Relaxed point defects in Be4WN4 (P3m1)

Each is one defect in a periodic cell, named by the atoms that it adds and removes. Nearby atoms may have rearranged, and its site needn't be the most stable one. Unless it was free, the lattice is the bulk crystal's, which may come from another functional.

W in place of one N atom (Be108N107W28, charge +1, atomic moments summing to 1.9 μB), loosely relaxed in r2SCAN:
243
Lattice="8.5352 0 0 4.2676 7.3917 0 0 0 29.6543" pbc="T T T"
W 1.438 0.835 1.234
W 4.281 0.814 1.198
W 7.146 0.836 1.238
W 2.867 3.299 1.206
W 5.702 3.301 1.218
W 8.546 3.286 1.24
W 4.282 5.76 1.221
W 7.127 5.756 1.225
W 9.956 5.761 1.199
N 1.499 2.527 2.619
N 4.254 2.491 2.641
N 7.085 2.531 2.623
N 11.375 4.921 2.64
N 4.32 7.38 2.607
N 2.858 0.01 2.653
N 5.684 0.008 2.664
N 5.684 4.946 2.654
N 8.534 4.951 2.66
Be 2.984 1.577 3.342
Be 5.473 1.668 3.368
Be 4.287 4.132 3.418
Be 7.111 4.126 3.434
Be 9.943 4.189 3.359
Be 11.184 6.345 3.396
Be 8.484 6.545 3.425
Be 5.69 6.56 3.429
W 7.615 1.102 4.14
Be 9.706 2.196 4.172
N 2.73 1.645 4.999
N 5.692 1.629 5.025
N 9.902 4.042 5.028
N 11.354 6.599 5.025
N 4.24 4.105 5.055
N 7.065 4.116 5.074
N 5.662 6.546 5.074
N 8.505 6.565 5.059
W 4.221 2.455 6.279
W 7.054 2.457 6.348
W 5.664 4.919 6.322
W 8.494 4.907 6.297
W 11.357 4.907 6.291
W 7.07 7.386 6.291
W 9.919 7.385 6.323
W 12.76 7.359 6.347
W 9.919 2.456 6.386
N 2.832 1.631 7.73
N 5.616 1.636 7.735
N 8.478 1.632 7.738
N 4.214 4.1 7.694
N 7.086 4.142 7.744
N 9.921 4.142 7.73
N 5.698 6.559 7.744
N 8.497 6.576 7.69
N 11.322 6.553 7.73
Be 1.413 0.777 8.503
Be 4.24 0.812 8.5
Be 7.098 0.795 8.502
Be 2.829 3.264 8.494
Be 5.678 3.257 8.495
Be 8.496 3.286 8.504
Be 4.251 5.739 8.493
Be 7.099 5.737 8.501
Be 9.948 5.722 8.5
N 1.414 0.799 10.111
N 4.256 0.796 10.112
N 7.099 0.798 10.111
N 2.835 3.264 10.106
N 5.678 3.265 10.106
N 8.526 3.265 10.112
N 4.258 5.726 10.104
N 7.108 5.732 10.114
N 9.943 5.73 10.112
W 1.412 2.445 11.347
W 4.255 2.444 11.347
W 7.1 2.446 11.347
W 5.68 4.911 11.347
W 11.368 4.909 11.345
W 4.257 7.372 11.348
W 8.522 4.911 11.351
W 7.101 7.373 11.353
W 9.945 7.373 11.351
N 1.416 0.796 12.76
N 4.262 0.796 12.762
N 7.108 0.795 12.759
N 2.84 3.259 12.758
N 5.684 3.259 12.757
N 8.53 3.258 12.759
N 4.262 5.722 12.757
N 7.106 5.723 12.762
N 9.954 5.722 12.761
Be 2.829 1.637 13.546
Be 5.674 1.637 13.546
Be 8.519 1.636 13.545
Be 4.252 4.1 13.545
Be 7.095 4.1 13.546
Be 9.943 4.1 13.546
Be 5.673 6.563 13.546
Be 8.519 6.564 13.547
Be 11.364 6.563 13.545
N 2.836 1.634 15.167
N 5.681 1.634 15.166
N 8.526 1.634 15.166
N 4.259 4.098 15.166
N 7.104 4.097 15.166
N 9.949 4.097 15.166
N 5.681 6.562 15.167
N 8.526 6.561 15.167
N 11.371 6.562 15.166
Be 1.41 0.817 15.318
Be 4.256 0.817 15.318
Be 7.101 0.817 15.318
Be 2.833 3.281 15.32
Be 5.678 3.281 15.319
Be 8.523 3.281 15.318
Be 4.256 5.745 15.32
Be 7.101 5.745 15.318
Be 9.946 5.745 15.318
Be 5.683 1.637 16.85
Be 8.527 1.637 16.85
Be 4.26 4.101 16.85
Be 7.105 4.101 16.85
Be 11.372 6.565 16.85
Be 2.837 1.636 16.85
Be 9.95 4.101 16.85
Be 5.683 6.565 16.85
Be 8.527 6.564 16.85
N 1.411 0.823 17.518
N 4.256 0.823 17.518
N 7.101 0.823 17.519
N 2.834 3.287 17.518
N 5.679 3.287 17.518
N 8.524 3.287 17.519
N 4.256 5.751 17.518
N 7.101 5.751 17.518
N 9.946 5.751 17.518
Be 2.838 0.001 18.365
Be 5.682 0.001 18.365
Be 8.528 0.001 18.365
Be 4.26 2.465 18.365
Be 7.105 2.465 18.365
Be 9.95 2.465 18.365
Be 5.683 4.929 18.365
Be 8.527 4.929 18.365
Be 11.372 4.929 18.365
N 2.839 0.007 19.99
N 5.684 0.007 19.99
N 8.529 0.007 19.99
N 4.261 2.471 19.989
N 7.107 2.471 19.99
N 9.952 2.471 19.99
N 5.684 4.935 19.99
N 8.529 4.935 19.99
N 11.374 4.935 19.989
Be 1.42 0.823 20.127
Be 4.265 0.823 20.127
Be 7.11 0.823 20.126
Be 2.843 3.287 20.126
Be 5.688 3.287 20.126
Be 8.533 3.287 20.127
Be 4.265 5.751 20.126
Be 7.11 5.751 20.128
Be 9.955 5.751 20.126
Be 2.842 0.008 21.671
Be 5.687 0.007 21.671
Be 8.532 0.007 21.671
Be 4.265 2.472 21.671
Be 7.109 2.471 21.672
Be 9.955 2.472 21.671
Be 5.687 4.935 21.671
Be 8.533 4.935 21.671
Be 11.377 4.935 21.671
N 1.424 0.823 22.351
N 4.27 0.823 22.351
N 7.115 0.823 22.352
N 2.847 3.287 22.351
N 5.692 3.287 22.351
N 8.537 3.287 22.351
N 4.269 5.751 22.351
N 7.115 5.751 22.351
N 9.96 5.751 22.351
Be 2.849 1.648 23.187
Be 5.692 1.647 23.187
Be 8.54 1.648 23.186
Be 4.27 4.111 23.187
Be 7.116 4.112 23.187
Be 9.962 4.111 23.187
Be 5.694 6.575 23.187
Be 8.539 6.575 23.188
Be 11.383 6.574 23.186
N 2.853 1.646 24.818
N 5.699 1.646 24.818
N 8.544 1.646 24.818
N 4.276 4.11 24.818
N 7.121 4.11 24.818
N 9.966 4.11 24.818
N 5.699 6.574 24.818
N 8.544 6.574 24.818
N 11.389 6.575 24.818
Be 1.428 0.83 24.938
Be 4.273 0.83 24.944
Be 7.118 0.83 24.933
Be 2.85 3.294 24.943
Be 5.695 3.294 24.937
Be 8.54 3.294 24.937
Be 4.273 5.758 24.938
Be 7.118 5.758 24.941
Be 9.963 5.758 24.942
Be 2.852 1.649 26.496
Be 8.544 1.649 26.497
Be 5.703 1.65 26.495
Be 4.278 4.113 26.496
Be 7.121 4.11 26.496
Be 9.966 4.111 26.496
Be 5.698 6.576 26.495
Be 8.545 6.576 26.496
Be 11.392 6.578 26.495
N 1.43 0.833 27.193
N 4.275 0.832 27.19
N 7.121 0.833 27.196
N 2.852 3.297 27.191
N 5.698 3.297 27.193
N 8.542 3.296 27.194
N 4.276 5.761 27.193
N 7.119 5.76 27.191
N 9.965 5.761 27.191
Be 0.011 0.013 27.996
Be 2.851 0.009 27.99
Be 5.704 0.013 27.988
Be 1.429 2.475 27.997
Be 4.278 2.473 27.987
Be 7.123 2.475 27.999
Be 2.854 4.941 27.988
Be 5.7 4.94 27.993
Be 8.54 4.935 27.992
N 0.023 0.015 29.643
N 2.857 0.003 29.636
N 5.709 0.012 29.637
N 1.435 2.477 29.645
N 4.285 2.467 29.631
N 7.128 2.477 29.647
N 5.709 4.945 29.641
N 8.541 4.932 29.638
N 11.388 4.951 29.632

W in place of one N atom (Be108N107W28, charge +3), loosely relaxed in r2SCAN:
243
Lattice="8.5352 0 0 4.2676 7.3917 0 0 0 29.6543" pbc="T T T"
N 0.028 0.027 0.012
N 2.864 0.022 -0.003
N 5.723 0.031 -0.002
N 1.438 2.484 0.007
N 7.141 2.49 0.012
N 5.715 4.952 0.001
W 1.445 0.843 1.249
W 4.292 0.832 1.2
W 2.877 3.307 1.197
W 5.718 3.313 1.234
W 4.296 5.774 1.229
W 7.134 5.773 1.225
W 9.976 5.776 1.198
W 7.158 0.857 1.257
W 8.556 3.309 1.252
N 1.509 2.546 2.609
N 4.252 2.505 2.649
N 2.853 4.924 2.642
N 0.034 0.007 2.682
N 2.868 0.017 2.663
N 5.709 0.037 2.696
N 7.106 2.526 2.688
N 5.696 4.957 2.669
N 8.542 4.975 2.668
Be 2.995 1.566 3.336
Be 5.479 1.691 3.335
Be 9.954 4.261 3.329
Be 11.278 6.372 3.344
Be 4.292 4.131 3.408
Be 7.115 4.158 3.432
Be 5.721 6.56 3.431
Be 8.512 6.564 3.419
Be 9.787 2.361 4.147
W 7.612 1.111 4.203
N 2.728 1.646 4.999
N 5.726 1.624 5.014
N 9.886 4.017 5.002
N 11.365 6.607 5.007
N 4.229 4.096 5.05
N 7.057 4.116 5.081
N 5.659 6.535 5.079
N 8.503 6.561 5.057
W 9.855 2.417 6.339
W 4.208 2.456 6.268
W 5.651 4.912 6.325
W 8.487 4.91 6.294
W 11.343 4.89 6.276
W 7.071 7.375 6.284
W 9.913 7.379 6.314
W 7.037 2.489 6.373
W 4.233 7.323 6.365
N 2.789 1.628 7.688
N 5.602 1.629 7.714
N 8.456 1.617 7.727
N 4.187 4.083 7.678
N 7.082 4.135 7.733
N 9.91 4.094 7.681
N 11.307 6.54 7.708
N 5.691 6.554 7.727
N 8.499 6.569 7.675
Be 1.411 0.766 8.532
Be 4.243 0.788 8.521
Be 7.088 0.778 8.53
Be 2.815 3.238 8.516
Be 5.654 3.235 8.527
Be 8.495 3.266 8.534
Be 4.233 5.708 8.523
Be 7.09 5.721 8.527
Be 9.942 5.71 8.518
N 1.408 0.787 10.114
N 4.247 0.784 10.109
N 7.093 0.783 10.113
N 2.828 3.248 10.104
N 5.674 3.252 10.109
N 8.52 3.251 10.115
N 4.253 5.713 10.106
N 7.103 5.717 10.115
N 9.939 5.713 10.107
W 2.827 4.895 11.349
W 1.406 2.433 11.354
W 4.25 2.431 11.351
W 7.093 2.43 11.353
W 5.672 4.898 11.352
W 8.519 4.898 11.356
W 4.25 7.358 11.353
W 7.095 7.357 11.357
W 9.937 7.36 11.353
N 5.678 3.247 12.75
N 4.255 5.709 12.749
N 1.41 0.783 12.752
N 4.256 0.783 12.752
N 7.101 0.782 12.751
N 2.834 3.247 12.75
N 8.523 3.246 12.752
N 7.101 5.71 12.754
N 9.948 5.71 12.751
Be 2.823 1.629 13.563
Be 5.666 1.628 13.562
Be 8.512 1.628 13.562
Be 4.245 4.092 13.561
Be 7.089 4.092 13.563
Be 9.936 4.092 13.562
Be 5.667 6.555 13.563
Be 8.512 6.556 13.563
Be 11.357 6.555 13.562
N 2.831 1.628 15.17
N 5.677 1.628 15.17
N 8.521 1.627 15.171
N 4.254 4.091 15.17
N 7.099 4.091 15.171
N 9.944 4.091 15.17
N 5.676 6.555 15.171
N 8.522 6.555 15.171
N 11.367 6.555 15.17
Be 1.406 0.811 15.343
Be 4.251 0.811 15.344
Be 7.096 0.811 15.343
Be 2.829 3.275 15.345
Be 5.674 3.275 15.344
Be 8.519 3.275 15.343
Be 4.251 5.739 15.344
Be 7.096 5.739 15.344
Be 9.941 5.739 15.344
Be 2.833 1.632 16.856
Be 5.679 1.632 16.855
Be 8.524 1.632 16.855
Be 4.256 4.096 16.855
Be 7.101 4.096 16.855
Be 9.946 4.096 16.855
Be 5.679 6.56 16.855
Be 8.524 6.56 16.856
Be 11.369 6.56 16.855
N 1.408 0.818 17.514
N 4.253 0.818 17.514
N 7.098 0.818 17.514
N 2.83 3.282 17.514
N 5.675 3.282 17.514
N 8.52 3.282 17.514
N 4.253 5.746 17.514
N 7.098 5.746 17.514
N 9.943 5.746 17.514
Be 4.258 2.462 18.364
Be 7.103 2.463 18.364
Be 9.947 2.462 18.364
Be 5.681 4.926 18.364
Be 8.525 4.926 18.365
Be 11.37 4.926 18.364
Be 7.103 7.39 18.365
Be 9.948 7.39 18.364
Be 12.793 7.39 18.364
N 2.838 0.007 19.988
N 5.683 0.007 19.988
N 8.528 0.007 19.989
N 4.26 2.471 19.988
N 7.106 2.47 19.989
N 9.951 2.471 19.988
N 5.683 4.934 19.988
N 8.528 4.934 19.988
N 11.373 4.935 19.988
Be 1.419 0.823 20.114
Be 4.264 0.823 20.115
Be 7.109 0.823 20.114
Be 2.842 3.287 20.114
Be 5.687 3.287 20.114
Be 8.532 3.287 20.115
Be 4.264 5.751 20.114
Be 7.109 5.751 20.116
Be 9.954 5.751 20.115
Be 2.842 0.009 21.667
Be 5.687 0.009 21.667
Be 8.532 0.009 21.667
Be 4.265 2.473 21.666
Be 7.109 2.473 21.667
Be 9.955 2.473 21.667
Be 5.687 4.936 21.667
Be 8.533 4.937 21.667
Be 11.377 4.936 21.666
N 1.425 0.826 22.361
N 4.27 0.826 22.359
N 7.115 0.826 22.361
N 2.847 3.29 22.359
N 5.692 3.29 22.36
N 8.537 3.29 22.36
N 4.269 5.753 22.36
N 7.115 5.754 22.359
N 9.96 5.754 22.359
Be 2.852 1.651 23.176
Be 5.694 1.65 23.175
Be 8.541 1.651 23.175
Be 4.272 4.114 23.175
Be 7.118 4.116 23.176
Be 9.964 4.115 23.176
Be 5.697 6.578 23.176
Be 8.54 6.578 23.177
Be 11.384 6.577 23.175
N 2.856 1.652 24.817
N 5.702 1.652 24.816
N 8.547 1.652 24.817
N 4.279 4.116 24.816
N 7.124 4.116 24.817
N 9.969 4.116 24.817
N 5.702 6.58 24.817
N 8.547 6.58 24.818
N 11.392 6.58 24.816
Be 1.431 0.836 24.89
Be 4.276 0.836 24.899
Be 7.121 0.836 24.884
Be 2.853 3.3 24.898
Be 5.699 3.3 24.89
Be 8.543 3.3 24.89
Be 4.276 5.764 24.89
Be 7.121 5.764 24.899
Be 9.966 5.764 24.899
Be 2.856 1.657 26.487
Be 5.709 1.659 26.485
Be 8.547 1.656 26.487
Be 4.283 4.121 26.485
Be 7.124 4.117 26.486
Be 9.97 4.118 26.487
Be 5.7 6.585 26.487
Be 8.55 6.585 26.488
Be 11.398 6.588 26.485
N 1.435 0.839 27.222
N 4.282 0.839 27.216
N 7.128 0.84 27.223
N 2.858 3.303 27.216
N 5.705 3.303 27.218
N 8.548 3.302 27.221
N 4.282 5.768 27.219
N 7.125 5.767 27.216
N 9.971 5.768 27.215
Be 0.015 0.024 27.985
Be 2.855 0.019 27.974
Be 5.712 0.025 27.971
Be 4.286 2.484 27.967
Be 7.13 2.484 27.985
Be 9.967 2.482 27.981
Be 5.704 4.949 27.975
Be 8.545 4.946 27.974
Be 2.861 4.951 27.966
N 4.301 2.479 29.639
N 8.554 4.946 29.649
N 11.4 4.965 29.639

W in place of one N atom (Be108N107W28, charge +2, atomic moments summing to 0.9 μB), loosely relaxed in r2SCAN:
243
Lattice="8.5352 0 0 4.2676 7.3917 0 0 0 29.6543" pbc="T T T"
N 0.025 0.029 0.005
N 7.139 2.487 0.006
W 1.444 0.85 1.241
W 4.289 0.826 1.194
W 2.886 3.313 1.199
W 5.715 3.315 1.226
W 8.559 3.302 1.244
W 4.297 5.769 1.225
W 7.133 5.767 1.224
W 9.969 5.773 1.195
W 7.153 0.853 1.258
N 4.269 2.496 2.648
N 1.522 2.554 2.589
N 11.389 4.945 2.642
N 2.862 0.015 2.655
N 5.679 0.02 2.659
N 7.094 2.538 2.659
N 5.695 4.957 2.663
N 8.538 4.971 2.661
N 4.305 7.382 2.657
Be 3.017 1.554 3.33
Be 5.535 1.67 3.335
Be 9.958 4.292 3.322
Be 11.313 6.435 3.34
Be 4.291 4.128 3.403
Be 7.11 4.151 3.43
Be 5.715 6.56 3.426
Be 8.519 6.566 3.408
Be 9.856 2.407 4.142
W 7.752 1.197 4.235
N 2.743 1.649 4.992
N 5.756 1.612 5.019
N 9.899 4.026 4.995
N 4.234 4.098 5.045
N 11.376 6.639 5.014
N 7.062 4.114 5.08
N 5.662 6.543 5.076
N 8.502 6.563 5.05
W 9.853 2.41 6.333
W 4.216 2.457 6.272
W 5.65 4.914 6.321
W 8.49 4.91 6.29
W 11.347 4.892 6.274
W 7.071 7.373 6.285
W 9.913 7.367 6.318
W 7.038 2.472 6.392
W 4.229 7.325 6.379
N 2.793 1.625 7.69
N 5.591 1.62 7.731
N 8.464 1.614 7.747
N 4.192 4.081 7.682
N 7.082 4.138 7.738
N 9.911 4.093 7.682
N 5.694 6.549 7.734
N 11.298 6.529 7.727
N 8.49 6.562 7.681
Be 1.409 0.77 8.52
Be 4.236 0.788 8.51
Be 7.072 0.774 8.521
Be 2.809 3.236 8.497
Be 5.647 3.237 8.513
Be 8.499 3.264 8.521
Be 4.23 5.707 8.511
Be 7.09 5.722 8.517
Be 9.938 5.706 8.506
N 1.405 0.785 10.113
N 4.244 0.78 10.109
N 7.089 0.784 10.111
N 2.823 3.247 10.099
N 5.669 3.25 10.106
N 8.518 3.249 10.112
N 4.25 5.711 10.105
N 7.099 5.717 10.116
N 9.932 5.71 10.106
W 4.243 2.432 11.347
W 7.09 2.435 11.35
W 5.67 4.896 11.349
W 11.357 4.896 11.345
W 9.935 7.359 11.35
W 12.78 7.361 11.349
W 9.938 2.433 11.35
W 8.512 4.895 11.354
W 7.09 7.363 11.355
N 1.406 0.783 12.757
N 4.253 0.784 12.756
N 7.097 0.782 12.754
N 2.83 3.247 12.753
N 5.674 3.246 12.753
N 8.52 3.245 12.757
N 4.252 5.71 12.752
N 7.097 5.71 12.759
N 9.944 5.71 12.755
Be 2.82 1.628 13.557
Be 5.663 1.627 13.556
Be 8.51 1.627 13.557
Be 4.242 4.091 13.555
Be 7.087 4.091 13.557
Be 9.933 4.091 13.557
Be 5.664 6.554 13.557
Be 8.51 6.555 13.558
Be 11.354 6.554 13.556
N 2.829 1.626 15.169
N 5.674 1.626 15.169
N 8.519 1.626 15.17
N 4.252 4.09 15.168
N 7.096 4.09 15.17
N 9.942 4.09 15.169
N 5.674 6.554 15.17
N 8.519 6.554 15.17
N 11.364 6.554 15.169
Be 1.403 0.81 15.336
Be 4.249 0.81 15.337
Be 7.094 0.81 15.335
Be 2.826 3.274 15.338
Be 5.671 3.274 15.337
Be 8.516 3.273 15.336
Be 4.248 5.738 15.337
Be 7.094 5.737 15.336
Be 9.939 5.738 15.337
Be 2.831 1.63 16.855
Be 5.677 1.63 16.855
Be 8.521 1.63 16.855
Be 4.254 4.095 16.855
Be 7.099 4.094 16.855
Be 9.944 4.094 16.855
Be 5.677 6.558 16.855
Be 8.522 6.558 16.855
Be 11.367 6.559 16.854
N 1.406 0.817 17.515
N 4.251 0.817 17.515
N 7.096 0.817 17.515
N 2.828 3.281 17.514
N 5.673 3.281 17.515
N 8.518 3.281 17.515
N 4.251 5.745 17.514
N 7.096 5.745 17.515
N 9.941 5.745 17.514
Be 4.256 2.461 18.366
Be 7.101 2.461 18.367
Be 9.946 2.461 18.367
Be 5.679 4.925 18.367
Be 8.523 4.925 18.367
Be 11.368 4.925 18.366
Be 7.101 7.389 18.367
Be 9.946 7.389 18.367
Be 12.791 7.389 18.367
N 2.837 0.006 19.99
N 5.682 0.006 19.989
N 8.527 0.006 19.99
N 4.259 2.47 19.989
N 7.104 2.47 19.99
N 9.949 2.47 19.989
N 5.682 4.933 19.989
N 8.527 4.933 19.99
N 11.372 4.933 19.989
Be 1.418 0.822 20.126
Be 4.263 0.822 20.125
Be 7.108 0.822 20.124
Be 2.841 3.286 20.125
Be 5.686 3.286 20.125
Be 8.531 3.286 20.126
Be 4.263 5.75 20.125
Be 7.108 5.75 20.127
Be 9.953 5.75 20.126
Be 2.841 0.008 21.67
Be 5.686 0.008 21.67
Be 8.531 0.008 21.671
Be 4.263 2.472 21.67
Be 7.108 2.472 21.671
Be 9.954 2.472 21.67
Be 5.685 4.935 21.67
Be 8.532 4.936 21.67
Be 11.376 4.935 21.67
N 1.424 0.825 22.354
N 4.269 0.825 22.354
N 7.114 0.824 22.355
N 2.846 3.289 22.354
N 5.691 3.288 22.354
N 8.536 3.289 22.354
N 4.268 5.752 22.354
N 7.114 5.752 22.353
N 9.959 5.752 22.353
Be 5.692 1.65 23.182
Be 2.85 1.65 23.183
Be 8.541 1.651 23.181
Be 4.271 4.113 23.182
Be 7.117 4.115 23.182
Be 9.963 4.115 23.183
Be 5.696 6.577 23.182
Be 8.539 6.578 23.184
Be 11.383 6.576 23.182
N 2.856 1.652 24.818
N 5.701 1.652 24.817
N 8.546 1.652 24.817
N 4.279 4.116 24.817
N 7.123 4.115 24.817
N 9.968 4.115 24.818
N 5.701 6.58 24.817
N 8.546 6.58 24.818
N 11.391 6.58 24.817
Be 1.43 0.835 24.918
Be 4.275 0.835 24.925
Be 7.121 0.836 24.909
Be 2.852 3.299 24.924
Be 5.698 3.3 24.916
Be 8.543 3.299 24.917
Be 4.275 5.763 24.916
Be 7.12 5.763 24.926
Be 9.965 5.763 24.926
Be 2.856 1.656 26.492
Be 5.708 1.658 26.491
Be 8.546 1.655 26.493
Be 4.282 4.12 26.491
Be 7.124 4.115 26.492
Be 9.97 4.117 26.493
Be 5.698 6.584 26.491
Be 8.549 6.584 26.493
Be 11.397 6.587 26.491
N 1.433 0.84 27.206
N 4.28 0.839 27.201
N 7.126 0.84 27.21
N 2.857 3.304 27.201
N 5.704 3.303 27.205
N 8.546 3.302 27.206
N 4.28 5.769 27.205
N 7.123 5.767 27.201
N 9.969 5.769 27.2
Be 0.013 0.024 27.994
Be 2.853 0.018 27.981
Be 5.711 0.024 27.98
Be 1.433 2.482 27.988
Be 4.286 2.482 27.976
Be 7.129 2.482 27.995
Be 5.704 4.948 27.982
Be 8.545 4.944 27.981
Be 2.86 4.952 27.976
N 2.859 0.017 29.64
N 5.719 0.027 29.643
N 1.444 2.488 29.648
N 4.302 2.478 29.632
N 8.549 4.947 29.64
N 5.716 4.954 29.644
N 11.399 4.968 29.632

W in place of one Be atom (Be107N108W28, charge +1, atomic moments summing to 0.9 μB), loosely relaxed in r2SCAN:
243
Lattice="8.5352 0 0 4.2676 7.3917 0 0 0 29.6543" pbc="T T T"
W 7.056 0.912 1.146
W 1.441 0.846 1.155
W 4.268 0.813 1.212
W 2.841 3.279 1.203
W 5.671 3.295 1.199
W 8.517 3.319 1.194
W 4.25 5.698 1.214
W 7.115 5.748 1.22
W 9.957 5.75 1.222
N 2.841 0.015 2.635
N 5.69 0.026 2.648
N 4.251 2.463 2.645
N 9.994 2.535 2.632
N 7.044 2.56 2.635
N 5.706 4.865 2.634
N 11.345 4.881 2.638
N 8.525 4.942 2.652
N 4.366 6.918 2.845
W 8.522 1.32 3.242
Be 2.921 1.611 3.434
Be 5.615 1.623 3.435
Be 4.272 4.083 3.427
Be 7.112 4.124 3.439
Be 9.956 4.136 3.44
Be 11.336 6.42 3.446
Be 8.552 6.575 3.421
Be 5.799 6.406 3.487
N 2.841 1.65 5.071
N 5.695 1.655 5.074
N 4.271 4.115 5.068
N 7.112 4.109 5.083
N 9.957 4.112 5.078
N 5.723 6.569 5.109
N 8.537 6.581 5.067
N 11.365 6.577 5.084
N 8.514 1.697 5.166
W 2.855 0.008 6.332
W 5.69 0.012 6.326
W 1.438 2.478 6.347
W 4.266 2.475 6.318
W 2.848 4.929 6.322
W 5.693 4.93 6.332
W 8.537 4.935 6.323
W 4.271 7.389 6.341
W 7.097 2.477 6.362
N 2.845 1.661 7.738
N 5.674 1.659 7.742
N 4.26 4.123 7.734
N 7.105 4.13 7.745
N 9.957 4.128 7.737
N 5.687 6.587 7.742
N 8.534 6.585 7.733
N 11.376 6.585 7.733
N 8.531 1.659 7.76
Be 1.434 0.816 8.515
Be 4.283 0.82 8.507
Be 7.127 0.813 8.513
Be 2.866 3.283 8.51
Be 5.692 3.283 8.513
Be 8.549 3.282 8.515
Be 4.281 5.74 8.51
Be 7.129 5.743 8.509
Be 9.969 5.744 8.506
N 1.438 0.812 10.123
N 4.282 0.812 10.119
N 7.125 0.812 10.121
N 2.86 3.277 10.12
N 5.703 3.277 10.12
N 8.55 3.278 10.123
N 4.282 5.74 10.12
N 7.127 5.742 10.12
N 9.972 5.741 10.118
W 1.436 2.458 11.36
W 4.278 2.457 11.36
W 7.123 2.459 11.36
W 2.856 4.924 11.359
W 5.701 4.924 11.359
W 8.547 4.926 11.36
W 4.278 7.387 11.36
W 7.125 7.389 11.36
W 9.968 7.386 11.359
N 1.439 0.808 12.769
N 4.284 0.808 12.769
N 7.129 0.808 12.768
N 2.862 3.272 12.768
N 5.706 3.272 12.768
N 8.552 3.272 12.768
N 4.284 5.735 12.768
N 7.129 5.736 12.768
N 9.974 5.735 12.768
Be 2.847 1.648 13.552
Be 5.692 1.648 13.552
Be 8.537 1.648 13.552
Be 4.269 4.111 13.552
Be 7.114 4.111 13.552
Be 9.96 4.111 13.552
Be 5.692 6.575 13.552
Be 8.537 6.575 13.552
Be 11.382 6.575 13.552
N 2.85 1.643 15.171
N 5.695 1.643 15.171
N 8.54 1.643 15.171
N 4.273 4.107 15.171
N 7.118 4.107 15.171
N 9.963 4.107 15.171
N 5.695 6.571 15.171
N 8.54 6.571 15.171
N 11.385 6.571 15.171
Be 1.424 0.827 15.323
Be 4.269 0.827 15.324
Be 7.115 0.827 15.324
Be 2.847 3.29 15.324
Be 5.692 3.29 15.324
Be 8.537 3.29 15.324
Be 4.269 5.754 15.323
Be 7.115 5.754 15.324
Be 9.96 5.754 15.324
Be 2.848 1.645 16.852
Be 5.693 1.645 16.852
Be 8.538 1.645 16.852
Be 4.271 4.109 16.852
Be 7.116 4.109 16.852
Be 9.961 4.109 16.852
Be 5.693 6.573 16.852
Be 8.538 6.573 16.852
Be 11.384 6.573 16.852
N 1.421 0.83 17.519
N 4.266 0.83 17.519
N 7.111 0.83 17.519
N 2.844 3.294 17.519
N 5.689 3.294 17.518
N 8.534 3.294 17.519
N 4.266 5.758 17.519
N 7.111 5.758 17.519
N 9.956 5.758 17.519
Be 2.843 0.007 18.365
Be 5.688 0.007 18.365
Be 8.533 0.007 18.365
Be 4.266 2.472 18.364
Be 7.111 2.472 18.365
Be 9.956 2.472 18.365
Be 5.688 4.935 18.365
Be 8.533 4.935 18.365
Be 11.378 4.935 18.365
N 2.839 0.011 19.987
N 5.684 0.011 19.987
N 8.529 0.011 19.987
N 4.262 2.475 19.987
N 7.107 2.475 19.987
N 9.952 2.475 19.987
N 5.684 4.939 19.987
N 8.529 4.939 19.987
N 11.375 4.939 19.987
Be 1.42 0.827 20.123
Be 4.265 0.827 20.123
Be 7.11 0.827 20.124
Be 2.843 3.291 20.126
Be 5.688 3.291 20.126
Be 8.533 3.291 20.125
Be 4.265 5.755 20.125
Be 7.11 5.755 20.126
Be 9.955 5.755 20.128
Be 2.839 0.011 21.666
Be 5.684 0.012 21.667
Be 8.529 0.011 21.667
Be 4.262 2.474 21.666
Be 7.107 2.474 21.665
Be 9.951 2.474 21.666
Be 5.684 4.938 21.666
Be 8.529 4.937 21.666
Be 11.375 4.938 21.667
N 1.42 0.826 22.346
N 4.265 0.826 22.346
N 7.11 0.826 22.346
N 2.843 3.289 22.344
N 5.687 3.289 22.344
N 8.533 3.289 22.344
N 4.265 5.753 22.346
N 7.11 5.754 22.345
N 9.955 5.754 22.344
Be 2.841 1.651 23.179
Be 5.687 1.652 23.18
Be 8.53 1.651 23.18
Be 4.264 4.11 23.181
Be 7.108 4.111 23.181
Be 9.953 4.111 23.18
Be 5.686 6.576 23.178
Be 8.531 6.575 23.177
Be 11.375 6.577 23.179
N 2.841 1.646 24.809
N 5.686 1.646 24.809
N 8.531 1.645 24.81
N 4.263 4.111 24.81
N 7.109 4.111 24.808
N 9.954 4.11 24.808
N 5.685 6.575 24.808
N 8.531 6.575 24.807
N 11.377 6.575 24.809
Be 1.415 0.83 24.923
Be 4.26 0.83 24.919
Be 7.105 0.83 24.927
Be 2.838 3.294 24.935
Be 5.682 3.294 24.943
Be 8.528 3.293 24.941
Be 4.26 5.758 24.922
Be 7.105 5.759 24.929
Be 9.951 5.758 24.93
Be 2.841 1.643 26.484
Be 5.682 1.64 26.486
Be 8.53 1.637 26.486
Be 4.261 4.116 26.486
Be 7.108 4.12 26.48
Be 9.953 4.116 26.481
Be 5.681 6.578 26.485
Be 8.531 6.577 26.48
Be 11.378 6.577 26.486
N 1.415 0.829 27.186
N 4.259 0.828 27.185
N 7.103 0.831 27.185
N 2.836 3.294 27.177
N 5.68 3.297 27.172
N 8.527 3.298 27.171
N 4.258 5.76 27.188
N 7.105 5.759 27.176
N 9.949 5.758 27.176
Be 8.524 0.001 27.995
Be 4.256 2.472 27.977
Be 7.102 2.486 27.956
Be 9.949 2.477 27.965
Be 5.685 4.94 27.981
Be 8.529 4.943 27.98
Be 11.367 4.935 27.984
Be 7.109 7.391 27.975
Be 9.945 7.388 27.984
N 8.516 0.021 29.647
N 4.25 2.467 29.623
N 7.108 2.527 29.596
N 9.949 2.475 29.61
N 5.692 4.938 29.623
N 8.538 4.948 29.625
N 11.355 4.918 29.627
N 9.933 7.347 29.629
N 7.135 7.354 29.623
